Relaxed structures: Pm-3m CsHgF3(110) on I-42d CuInS2(110)

3 cells of CsHgF3(110) on 2 of CuInS2(110), with [1-11] along [1-10]; the film is strained by −0.9% and −1.8% in the plane and +1.7% along its normal. The learned potential PET-MAD placed the film on the substrate, for up to three pairs of terminations. DFT then relaxed up to 6 Å on each side of the interface, with the rest of the substrate held and the rest of the film rigid, and the same atoms of each slab alone.

The interface (21 Cs, 24 Cu, 63 F, 21 Hg, 24 In and 48 S atoms), relaxed in r2SCAN+rVV10:
201
Lattice="4.4591 6.3681 0 -9.0945 6.3681 0 0 0 60.48" pbc="T T F"
S 1.046 3.769 7.595
S -1.272 10.137 7.595
S -1.075 0.843 7.719
S -3.393 7.211 7.719
In -5.427 5.997 8.327
In 1.35 5.997 8.327
Cu -0.854 2.984 8.395
Cu -3.172 9.352 8.395
Cu -4.719 3.312 9.577
Cu 2.058 3.312 9.577
S -2.435 3.916 9.664
In -9.027 6.399 9.744
In -2.251 6.399 9.744
S -4.753 10.284 9.664
S -6.765 7.344 9.884
S 0.012 7.344 9.884
S -5.639 4.064 11.569
S 1.138 4.064 11.569
In -1.183 3.179 11.678
Cu -5.688 6.367 11.678
Cu 1.089 6.367 11.678
In -3.501 9.547 11.678
S -3.504 7.072 11.804
S 3.273 7.072 11.804
S -6.908 7.072 13.515
S -0.131 7.072 13.515
Cu 0 0 13.628
In -4.547 3.184 13.628
In 2.229 3.184 13.628
Cu -2.318 6.368 13.628
S -2.231 4.072 13.741
S -4.549 10.441 13.741
S -1.072 0.888 15.459
S -3.39 7.256 15.459
Cu -1.159 3.184 15.572
In -5.706 6.368 15.572
In 1.071 6.368 15.572
Cu -3.477 9.552 15.572
S 1.028 3.888 15.684
S -1.29 10.256 15.684
S -2.36 3.888 17.402
S -4.678 10.256 17.402
In 0 0 17.515
Cu -4.547 3.184 17.515
Cu 2.23 3.184 17.515
In -2.318 6.368 17.515
S -6.778 7.256 17.628
S -0.001 7.257 17.628
S -5.619 4.072 19.346
S 1.157 4.073 19.346
In -1.159 3.184 19.459
Cu -5.706 6.368 19.459
Cu 1.071 6.368 19.459
In -3.477 9.552 19.459
S -3.519 7.072 19.571
S 3.257 7.072 19.571
S -6.908 7.072 21.289
S -0.131 7.072 21.289
Cu 0 0 21.402
In -4.547 3.184 21.402
In 2.23 3.184 21.402
Cu -2.318 6.368 21.402
S -2.231 4.072 21.515
S -4.549 10.441 21.515
S -1.072 0.888 23.233
S -3.39 7.256 23.233
Cu -1.159 3.184 23.346
In -5.706 6.368 23.346
In 1.071 6.368 23.346
Cu -3.477 9.552 23.346
S 1.028 3.888 23.459
S -1.29 10.256 23.459
S -2.411 3.961 25.068
Cu -0.078 9.543 25.242
Cu -6.715 9.559 25.187
In -4.591 12.628 25.24
S -4.541 10.175 25.314
In -2.376 6.44 25.357
S -6.777 7.281 25.411
S -0.016 7.277 25.438
S 1.12 4.135 26.878
In -1.15 3.16 27.017
S -5.596 4.192 26.989
Cu 1.097 6.396 27.26
Cu -5.778 6.452 27.344
S 3.305 7.07 27.282
S -3.55 7.111 27.476
In -3.336 9.597 27.617
Cu -1.916 6.228 28.756
In 2.061 3.231 28.903
Cu -8.789 6.332 28.876
In -4.504 3.228 28.985
S -2.136 4.015 29.04
S 0.095 7.07 29.219
S -6.806 7.174 29.343
S -4.815 10.562 29.383
F -2.122 9.254 29.492
F 0.875 3.866 30.45
F -4.57 4.441 30.671
Hg 0.57 6.441 31.503
Hg -8.404 6.643 31.503
F -2.11 6.564 31.615
Hg -4.154 6.478 31.842
F 2.957 6.568 31.971
Cs -1.691 3.319 32.211
Cs -1.932 9.595 32.34
F -6.168 6.55 32.35
Cs -6.201 9.774 32.421
F 0.536 5.143 33.291
F 0.611 1.826 33.423
F 0.477 8.07 33.401
F -4.004 11.441 33.423
F -3.905 4.917 33.634
F -4.072 8.114 33.702
Hg -3.958 3.288 35.136
Hg 0.56 3.39 35.114
Cs 2.816 6.598 35.078
F -1.648 3.379 35.238
Cs -1.751 6.539 35.177
Hg -4.021 9.8 35.169
Cs -6.244 6.538 35.281
F -1.764 9.712 35.347
F -6.324 9.858 35.329
F 0.573 1.771 36.775
F -3.974 4.955 36.775
F 0.544 4.955 36.775
F -4.004 8.139 36.775
F 0.514 8.139 36.775
F -4.033 11.323 36.775
Cs -1.701 3.363 38.419
Hg -8.507 6.547 38.419
F -6.248 6.547 38.419
Hg -3.989 6.547 38.419
F -1.73 6.547 38.419
Hg 0.529 6.547 38.419
F 2.788 6.547 38.419
Cs -6.277 9.731 38.419
Cs -1.759 9.731 38.419
F 0.573 1.771 40.064
F -3.974 4.955 40.064
F 0.544 4.955 40.064
F -4.004 8.139 40.064
F 0.514 8.139 40.064
F -4.033 11.323 40.064
Hg -3.96 3.363 41.708
F -1.701 3.363 41.708
Hg 0.558 3.363 41.708
Cs -6.248 6.547 41.708
Cs -1.73 6.547 41.708
Cs 2.788 6.547 41.708
F -6.277 9.731 41.708
Hg -4.018 9.731 41.708
F -1.759 9.731 41.708
F 0.573 1.771 43.352
F -3.974 4.955 43.352
F 0.544 4.955 43.352
F -4.004 8.139 43.352
F 0.514 8.139 43.352
F -4.033 11.323 43.352
Cs -1.701 3.363 44.997
Hg -8.507 6.547 44.997
F -6.248 6.547 44.997
Hg -3.989 6.547 44.997
F -1.73 6.547 44.997
Hg 0.529 6.547 44.997
F 2.788 6.547 44.997
Cs -6.277 9.731 44.997
Cs -1.759 9.731 44.997
F 0.573 1.771 46.641
F -3.974 4.955 46.641
F 0.544 4.955 46.641
F -4.004 8.139 46.641
F 0.514 8.139 46.641
F -4.033 11.323 46.641
Hg -3.967 3.32 48.277
F -1.708 3.272 48.281
Hg 0.551 3.32 48.277
Cs -6.252 6.528 48.281
Cs -1.734 6.528 48.281
Cs 2.784 6.528 48.281
F -6.285 9.641 48.281
F -1.767 9.641 48.281
Hg -4.026 9.688 48.277
F -3.977 4.984 49.76
F 0.541 4.984 49.76
F -4.035 11.353 49.76
F 0.578 1.802 50.123
F -3.999 8.17 50.123
F 0.519 8.17 50.123
Cs -1.712 3.545 51.494
F -6.251 6.928 51.507
F -1.734 6.928 51.507
F 2.784 6.928 51.507
Cs -6.288 9.913 51.494
Cs -1.77 9.913 51.494
Hg -8.51 6.558 51.58
Hg -3.993 6.558 51.58
Hg 0.525 6.558 51.58
F -3.975 4.883 52.828
F 0.543 4.883 52.828
F -4.034 11.252 52.828

The strained slab of Pm-3m CsHgF3(110) alone (21 Cs, 63 F and 21 Hg atoms), relaxed in r2SCAN+rVV10:
105
Lattice="4.4591 6.3681 0 -9.0945 6.3681 0 0 0 35.84" pbc="T T F"
F -3.953 4.881 6.827
F 0.564 4.89 6.824
F -4.011 11.25 6.825
Cs -1.689 3.534 8.141
Hg -8.489 6.549 8.075
Hg -3.975 6.547 8.076
Hg 0.545 6.551 8.076
Cs -6.268 9.905 8.138
Cs -1.751 9.898 8.137
F -6.233 6.908 8.173
F -1.717 6.898 8.191
F 2.807 6.902 8.184
F 0.593 1.816 9.513
F -3.99 8.182 9.511
F 0.535 8.188 9.505
F -3.968 4.986 9.886
F 0.556 4.988 9.885
F -4.017 11.356 9.884
Hg -3.943 3.316 11.351
F -1.685 3.267 11.358
Hg 0.575 3.317 11.351
Cs -6.229 6.53 11.356
Cs -1.715 6.526 11.357
Cs 2.808 6.529 11.356
F -6.26 9.636 11.359
F -1.743 9.63 11.358
Hg -4.001 9.685 11.35
F 0.589 1.777 12.987
F -3.959 4.961 12.987
F 0.559 4.961 12.987
F -3.988 8.145 12.987
F 0.53 8.145 12.987
F -4.017 11.329 12.987
Cs -1.685 3.369 14.631
Hg -8.491 6.553 14.631
F -6.232 6.553 14.631
Hg -3.973 6.553 14.631
F -1.714 6.553 14.631
Hg 0.545 6.553 14.631
F 2.804 6.553 14.631
Cs -6.262 9.737 14.631
Cs -1.744 9.737 14.631
F 0.589 1.777 16.275
F -3.959 4.961 16.275
F 0.559 4.961 16.275
F -3.988 8.145 16.275
F 0.53 8.145 16.275
F -4.017 11.329 16.275
Hg -3.944 3.369 17.92
F -1.685 3.369 17.92
Hg 0.574 3.369 17.92
Cs -6.232 6.553 17.92
Cs -1.714 6.553 17.92
Cs 2.804 6.553 17.92
F -6.262 9.737 17.92
Hg -4.003 9.737 17.92
F -1.744 9.737 17.92
F 0.589 1.777 19.564
F -3.959 4.961 19.564
F 0.559 4.961 19.564
F -3.988 8.145 19.564
F 0.53 8.145 19.564
F -4.017 11.329 19.564
Cs -1.685 3.369 21.208
Hg -8.491 6.553 21.208
F -6.232 6.553 21.208
Hg -3.973 6.553 21.208
F -1.714 6.553 21.208
Hg 0.545 6.553 21.208
F 2.804 6.553 21.208
Cs -6.262 9.737 21.208
Cs -1.744 9.737 21.208
F 0.589 1.777 22.852
F -3.959 4.961 22.852
F 0.559 4.961 22.852
F -3.988 8.145 22.852
F 0.53 8.145 22.852
F -4.017 11.329 22.852
Hg -3.951 3.326 24.488
F -1.692 3.278 24.493
Hg 0.567 3.326 24.488
Cs -6.236 6.534 24.492
Cs -1.718 6.534 24.492
Cs 2.8 6.534 24.492
F -6.269 9.646 24.493
F -1.751 9.647 24.493
Hg -4.01 9.694 24.488
F -3.961 4.99 25.971
F 0.557 4.99 25.971
F -4.02 11.358 25.971
F 0.594 1.807 26.334
F -3.983 8.175 26.334
F 0.535 8.175 26.334
Cs -1.696 3.551 27.706
F -6.236 6.934 27.718
F -1.718 6.934 27.718
F 2.8 6.934 27.718
Cs -6.273 9.919 27.706
Cs -1.755 9.919 27.706
Hg -8.495 6.564 27.792
Hg -3.977 6.564 27.792
Hg 0.541 6.564 27.792
F -3.959 4.889 29.039
F 0.558 4.889 29.039
F -4.018 11.257 29.039
